Relaxed structures from a DFT study of these cases:
- bis(ethylcyclopentadienyl)ruthenium adsorbed on a full inhibitor layer of ethanol (bound by EtOH + OH* → C2H5O* + H2O; 5.6 per nm²) on Cu2O(100) with 5.6 bridging OH per nm² (a model of copper's native oxide)
- the reaction [C2H5O]* + Ru(EtCp)2 → EtCp* + [C2H5O]Ru(EtCp) (Ru(EtCp)2 = bis(ethylcyclopentadienyl)ruthenium) at a full inhibitor layer of ethanol (bound by EtOH + OH* → C2H5O* + H2O; 5.6 per nm²) on Cu2O(100) with 5.6 bridging OH per nm² (a model of copper's native oxide)
- bis(ethylcyclopentadienyl)ruthenium adsorbed on a full inhibitor layer of ethanol (bound by EtOH + OH* → C2H5O* + H2O; 5.6 per nm²), less one molecule per cell, on Cu2O(100) with 5.6 bridging OH per nm² (a model of copper's native oxide)
- the reaction Ru(EtCp)2 → C14H17Ru* + H* (by C-H scission, and then H2O leaves to the gas; Ru(EtCp)2 = bis(ethylcyclopentadienyl)ruthenium) at a full inhibitor layer of ethanol (bound by EtOH + OH* → C2H5O* + H2O; 5.6 per nm²), less one molecule per cell, on Cu2O(100) with 5.6 bridging OH per nm² (a model of copper's native oxide)
- the reaction [C2H5O]* + Ru(EtCp)2 → EtCp* + [C2H5O]Ru(EtCp) (Ru(EtCp)2 = bis(ethylcyclopentadienyl)ruthenium) at a full inhibitor layer of ethanol (bound by EtOH + OH* → C2H5O* + H2O; 5.6 per nm²), less one molecule per cell, on Cu2O(100) with 5.6 bridging OH per nm² (a model of copper's native oxide)

They can include metastable forms and reference structures, such as a clean host or a free molecule. Learned potentials proposed many of the starting structures, and made any amorphous part.

A slab (C28Cu64H62O40Ru), relaxed in r2SCAN+rVV10 with the first 56 atoms held:
195
Lattice="11.9648 0 0 0 11.9648 0 0 0 30" pbc="T T F"
H 2.984 0.804 6.008
H 8.967 0.816 6.012
H 5.975 3.802 6.002
H 11.955 3.81 6.005
H 2.991 6.791 6.003
H 8.97 6.787 6
H 5.982 9.79 6.003
H 11.963 9.783 6.015
O 5.976 2.989 6.521
O 11.957 2.994 6.521
O 2.989 5.976 6.522
O 8.971 5.975 6.521
O 5.98 8.975 6.521
O 11.962 8.967 6.53
O 2.984 11.954 6.526
O 8.966 11.963 6.525
Cu 1.565 0.014 7.71
Cu 4.402 0.014 7.711
Cu 7.549 0.019 7.712
Cu 10.384 0.017 7.71
Cu 1.411 3.013 7.706
Cu 4.558 3.011 7.706
Cu 7.394 3.013 7.707
Cu 10.54 3.014 7.707
Cu 1.57 6.001 7.707
Cu 4.406 5.999 7.709
Cu 7.552 5.999 7.706
Cu 10.388 6.001 7.708
Cu 1.416 8.988 7.714
Cu 4.563 8.997 7.707
Cu 7.397 8.995 7.708
Cu 10.542 8.988 7.713
O 5.975 0.001 8.656
O 2.984 2.989 8.651
O 8.967 2.991 8.653
O 5.98 5.982 8.652
O 11.962 5.983 8.652
O 2.992 8.972 8.655
O 8.968 8.971 8.656
O 11.957 11.963 8.655
Cu 2.983 1.487 9.713
Cu 5.978 1.505 9.71
Cu 8.969 1.488 9.714
Cu 11.959 1.503 9.708
Cu 2.985 4.491 9.708
Cu 5.98 4.481 9.716
Cu 8.97 4.493 9.71
Cu 11.96 4.482 9.714
Cu 2.989 7.469 9.715
Cu 5.978 7.486 9.708
Cu 8.969 7.469 9.718
Cu 11.961 7.485 9.71
Cu 2.986 10.476 9.71
Cu 5.977 10.463 9.717
Cu 8.969 10.476 9.71
Cu 11.958 10.46 9.715
O 9.121 0 10.769
O 0.139 2.992 10.807
O 5.824 2.993 10.804
O 2.975 5.973 10.772
O 8.957 5.975 10.777
O 0.069 8.969 10.792
O 5.833 8.97 10.784
O 2.926 11.963 10.797
Cu 7.574 0.024 11.743
Cu 4.474 0.009 11.788
Cu 7.395 2.995 11.791
Cu 10.545 2.985 11.803
Cu 4.45 5.988 11.845
Cu 7.422 5.961 11.789
Cu 10.463 6.025 11.831
Cu 1.508 6.05 11.849
Cu 7.391 8.998 11.761
Cu 10.49 8.989 11.788
Cu 10.56 0.006 11.922
Cu 4.386 9.076 11.938
Cu 1.467 11.949 11.917
Cu 4.373 2.871 11.985
Cu 1.48 9.102 11.971
Cu 1.517 2.843 12.059
O 6.046 0.051 12.741
O 8.968 2.962 12.769
O 8.934 9.017 12.758
O 5.946 6.002 12.884
O 0.011 6.116 12.876
O 2.936 9.236 13.085
O 0.041 11.954 13.07
O 2.968 2.672 13.218
Cu 8.804 7.382 13.615
Cu 6.047 1.616 13.704
Cu 8.89 4.543 13.716
Cu 3.01 7.511 13.717
Cu 6.072 7.627 13.748
Cu 6.114 10.47 13.741
Cu 8.871 10.609 13.704
Cu 8.962 1.415 13.792
Cu 5.946 4.384 13.761
Cu 11.763 4.521 13.752
Cu 11.677 1.666 13.862
Cu 3.089 4.386 13.895
Cu 11.685 7.622 13.88
Cu 11.617 10.305 13.854
Cu 3.529 10.831 13.934
Cu 3.426 1.218 14.36
O 3.115 6.006 14.81
O 8.608 5.989 14.847
H 1.22 0.03 14.924
O 6.133 9.056 14.934
O 8.719 0 14.984
O 5.928 2.97 14.961
O 11.521 3.171 14.98
O 11.336 8.946 15.126
H 5.068 5.773 15.508
H 8.15 8.897 15.455
O 0.757 0.318 15.726
H 7.77 3.613 15.682
H 10.503 6.086 15.68
C 3.892 11.839 15.687
H 1.469 2.92 15.776
C 4.108 6.214 15.824
H 10.62 11.62 15.766
H 4.282 7.292 15.923
C 7.163 9.068 15.922
H 7.371 1.942 16.023
C 6.947 2.948 15.97
C 9.455 6.219 15.976
C 0.455 3.208 16.094
H 0.886 5.328 16.082
H 1.19 8.597 16.081
H 2.244 10.337 16.103
C 9.59 11.749 16.106
H 5.879 0.754 16.254
H 9.346 7.267 16.266
C 0.194 9.006 16.3
H 1.481 0.462 16.367
H 7.195 10.066 16.367
C 3.212 10.728 16.362
C 5.113 0.023 16.453
H 6.886 7.025 16.501
H 9.798 1.867 16.604
H 0.311 10.061 16.575
H 9.284 10.812 16.588
H 0.11 2.455 16.804
C 0.477 4.565 16.754
H 9.353 4.281 16.937
H 3.548 4.54 17.024
C 6.89 8.013 16.966
C 9.536 0.925 17.097
H 11.439 4.847 17.056
C 9.11 5.325 17.145
C 3.676 5.618 17.139
C 6.354 3.346 17.297
H 6.04 4.39 17.282
H 11.511 7.184 17.281
H 8.05 5.397 17.381
H 5.92 8.185 17.429
C 4.002 10.21 17.436
H 8.546 1.024 17.55
H 5.483 2.722 17.502
H 2.737 6.057 17.476
C 11.553 8.256 17.468
C 5.182 11.013 17.492
H 1.094 4.54 17.653
H 7.657 8.027 17.746
H 3.795 8.123 17.732
H 10.545 8.62 17.682
Ru 3.46 0.288 17.892
H 10.257 0.743 17.899
H 2.536 3.08 17.877
H 4.436 5.79 17.907
H 9.671 5.637 18.031
H 7.083 3.217 18.102
H 0.655 1.159 18.222
H 5.987 10.908 18.205
C 3.622 9.045 18.294
H 0.204 8.417 18.357
C 2.615 2.221 18.518
H 2.542 9.081 18.466
C 1.63 1.198 18.683
H 0.71 10.642 19.348
C 3.721 1.9 19.356
H 4.623 2.48 19.473
H 5.433 8.824 19.477
C 2.117 0.237 19.621
C 4.36 8.963 19.623
C 3.418 0.677 20.029
H 3.997 8.121 20.215
H 4.223 9.876 20.204
C 1.329 11.05 20.153
H 2.001 10.25 20.472
H 4.059 0.174 20.739
H 11.703 0.286 21.017
C 0.437 11.469 21.324
H 11.823 10.622 21.697
H 1.036 11.863 22.147

A slab (C28Cu64H60O39Ru), relaxed in r2SCAN+rVV10 with the first 56 atoms held:
192
Lattice="11.9648 0 0 0 11.9648 0 0 0 30" pbc="T T F"
H 2.984 0.804 6.008
H 8.967 0.816 6.012
H 5.975 3.802 6.002
H 11.955 3.81 6.005
H 2.991 6.791 6.003
H 8.97 6.787 6
H 5.982 9.79 6.003
H 11.963 9.783 6.015
O 5.976 2.989 6.521
O 11.957 2.994 6.521
O 2.989 5.976 6.522
O 8.971 5.975 6.521
O 5.98 8.975 6.521
O 11.962 8.967 6.53
O 2.984 11.954 6.526
O 8.966 11.963 6.525
Cu 1.565 0.014 7.71
Cu 4.402 0.014 7.711
Cu 7.549 0.019 7.712
Cu 10.384 0.017 7.71
Cu 1.411 3.013 7.706
Cu 4.558 3.011 7.706
Cu 7.394 3.013 7.707
Cu 10.54 3.014 7.707
Cu 1.57 6.001 7.707
Cu 4.406 5.999 7.709
Cu 7.552 5.999 7.706
Cu 10.388 6.001 7.708
Cu 1.416 8.988 7.714
Cu 4.563 8.997 7.707
Cu 7.397 8.995 7.708
Cu 10.542 8.988 7.713
O 5.975 0.001 8.656
O 2.984 2.989 8.651
O 8.967 2.991 8.653
O 5.98 5.982 8.652
O 11.962 5.983 8.652
O 2.992 8.972 8.655
O 8.968 8.971 8.656
O 11.957 11.963 8.655
Cu 2.983 1.487 9.713
Cu 5.978 1.505 9.71
Cu 8.969 1.488 9.714
Cu 11.959 1.503 9.708
Cu 2.985 4.491 9.708
Cu 5.98 4.481 9.716
Cu 8.97 4.493 9.71
Cu 11.96 4.482 9.714
Cu 2.989 7.469 9.715
Cu 5.978 7.486 9.708
Cu 8.969 7.469 9.718
Cu 11.961 7.485 9.71
Cu 2.986 10.476 9.71
Cu 5.977 10.463 9.717
Cu 8.969 10.476 9.71
Cu 11.958 10.46 9.715
O 2.967 0.004 10.789
O 0.109 2.989 10.798
O 5.862 2.993 10.799
O 2.947 5.977 10.777
O 8.963 5.974 10.785
O 0.04 8.965 10.797
O 5.863 8.97 10.788
O 9.1 11.963 10.774
Cu 4.496 0.018 11.808
Cu 7.577 0.001 11.787
Cu 7.414 2.969 11.805
Cu 10.533 2.959 11.806
Cu 4.43 5.991 11.847
Cu 7.422 5.959 11.796
Cu 10.473 8.941 11.816
Cu 7.403 8.977 11.794
Cu 1.478 6.01 11.868
Cu 10.451 5.974 11.869
Cu 1.485 9.11 11.933
Cu 4.409 9.112 11.926
Cu 1.523 11.906 11.918
Cu 10.555 11.894 11.902
Cu 1.525 2.89 11.992
Cu 4.402 2.933 11.953
O 6.049 0.033 12.787
O 8.98 2.913 12.79
O 8.932 8.959 12.815
O 5.934 6.006 12.881
O 11.957 6.012 12.931
O 2.943 9.339 13.034
O 0.062 11.793 13.016
O 2.973 2.823 13.142
Cu 6.011 1.609 13.721
Cu 8.852 4.479 13.743
Cu 8.796 7.316 13.661
Cu 2.933 7.639 13.713
Cu 9.015 1.374 13.808
Cu 11.839 1.483 13.787
Cu 5.938 4.412 13.797
Cu 11.879 4.402 13.806
Cu 3.002 4.535 13.834
Cu 6.06 7.614 13.775
Cu 6.091 10.457 13.782
Cu 8.94 10.557 13.755
Cu 11.68 7.532 13.917
Cu 11.66 10.216 13.899
Cu 3.333 10.975 13.929
Cu 3.293 1.394 14.331
O 2.971 6.134 14.786
O 11.738 2.937 14.925
O 8.597 5.91 14.887
O 5.888 2.973 14.958
O 6.123 9.039 14.963
O 8.894 11.933 15.021
O 11.32 8.869 15.154
H 8.135 8.885 15.51
H 4.896 5.908 15.555
C 3.613 0.073 15.667
H 1.726 2.924 15.676
H 7.757 3.445 15.735
H 10.52 5.877 15.668
H 10.864 11.789 15.689
C 3.913 6.307 15.853
C 0.684 2.859 16.029
C 6.842 2.913 16.024
C 9.492 6.098 15.988
H 4.053 7.379 16.032
C 7.141 9.043 15.964
H 1.219 8.769 16.062
H 1.676 10.975 16.075
C 9.834 11.817 16.088
H 5.774 0.461 16.164
H 7.128 1.87 16.188
H 9.464 7.157 16.253
C 0.168 8.922 16.331
C 2.725 11.073 16.311
H 7.163 10.035 16.43
C 4.872 11.868 16.369
H 0.576 1.871 16.491
H 9.876 1.949 16.547
H 0.481 4.931 16.497
H 6.881 6.986 16.492
H 9.661 10.855 16.589
H 3.279 4.547 16.845
H 0.077 9.929 16.76
C 0.386 3.968 17.007
H 9.24 4.194 16.981
H 11.807 6.892 16.994
C 6.856 7.963 16.98
C 9.706 1 17.065
H 6.022 4.558 17.135
C 3.415 5.603 17.087
C 9.129 5.259 17.19
C 6.229 3.495 17.271
C 3.436 10.304 17.298
C 4.77 10.816 17.324
H 11.336 3.872 17.392
H 2.455 6.013 17.408
C 11.709 7.909 17.372
H 5.865 8.109 17.411
H 8.716 1.018 17.527
H 5.295 2.973 17.479
H 8.104 5.447 17.502
H 2.8 8.287 17.482
H 10.675 8.073 17.679
H 1.078 3.966 17.848
H 7.597 7.972 17.784
Ru 3.403 0.394 17.944
H 10.453 0.902 17.858
H 4.129 5.686 17.91
H 9.793 5.511 18.021
H 5.56 10.472 17.974
H 6.902 3.381 18.126
C 2.897 9.174 18.117
H 3.118 3.319 18.291
H 0.374 7.998 18.258
H 1.882 9.431 18.424
H 0.889 1.807 18.603
C 3.049 2.384 18.819
C 1.875 1.585 18.979
H 4.71 8.44 19.074
C 3.72 8.809 19.345
C 4.116 1.739 19.508
H 0.484 11.19 19.507
H 5.132 2.093 19.586
C 2.202 0.446 19.775
H 3.224 8.021 19.915
H 3.858 9.671 19.998
C 3.596 0.545 20.094
C 1.223 11.406 20.287
H 1.733 10.465 20.508
H 4.158 11.805 20.69
H 11.934 0.871 21.338
C 0.509 11.91 21.545
H 11.758 11.175 21.915
H 1.229 0.152 22.34
